Relaxed crystal structures

Ga2S3 (R-3m), relaxed in HSE06+D3:
{"group": "R-3m", "cell": {"a": 3.497, "c": 25.577}, "sites": [["Ga", "6c", 0, 0, 0.3989], ["S", "3a", 0, 0, 0], ["S", "6c", 0, 0, 0.2236]]}

BaGa2SiS6 (P1), relaxed in HSE06+D3:
{"group": "P1", "cell": {"a": 6.036, "b": 6.136, "c": 6.267, "alpha": 99.25, "beta": 103.45, "gamma": 98.13}, "sites": [["Ba", "1a", 0, 0, 0], ["Ga", "1a", 0.5267, 0.3869, 0.8207], ["Ga", "1a", 0.795, 0.5249, 0.413], ["Si", "1a", 0.376, 0.816, 0.5495], ["S", "1a", 0.1234, 0.5883, 0.288], ["S", "1a", 0.2417, 0.1184, 0.5698], ["S", "1a", 0.4266, 0.7325, 0.8695], ["S", "1a", 0.5642, 0.2519, 0.1376], ["S", "1a", 0.6917, 0.869, 0.4604], ["S", "1a", 0.8761, 0.4399, 0.7537]]}

CuCdGaS3 (C2221), relaxed in HSE06+D3:
{"group": "C222_1", "cell": {"a": 5.46, "b": 16.383, "c": 5.407}, "sites": [["Cd", "4b", 0, 0.2466, 0.25], ["Cu", "4b", 0, 0.5768, 0.25], ["Ga", "4b", 0, 0.9233, 0.25], ["S", "4a", 0.2463, 0, 0], ["S", "8c", 0.7485, 0.1531, 0.9915]]}

BaGa2GeS6 (P1), relaxed in HSE06+D3:
{"group": "P1", "cell": {"a": 6.12, "b": 6.166, "c": 6.251, "alpha": 99.45, "beta": 101.97, "gamma": 99.25}, "sites": [["Ba", "1a", 0, 0, 0], ["Ga", "1a", 0.1982, 0.4783, 0.5917], ["Ga", "1a", 0.4668, 0.6135, 0.1768], ["Ge", "1a", 0.6152, 0.1882, 0.4547], ["S", "1a", 0.1222, 0.5607, 0.2516], ["S", "1a", 0.285, 0.1307, 0.5433], ["S", "1a", 0.4327, 0.7506, 0.862], ["S", "1a", 0.5643, 0.2716, 0.121], ["S", "1a", 0.752, 0.8761, 0.4261], ["S", "1a", 0.8766, 0.4206, 0.7273]]}
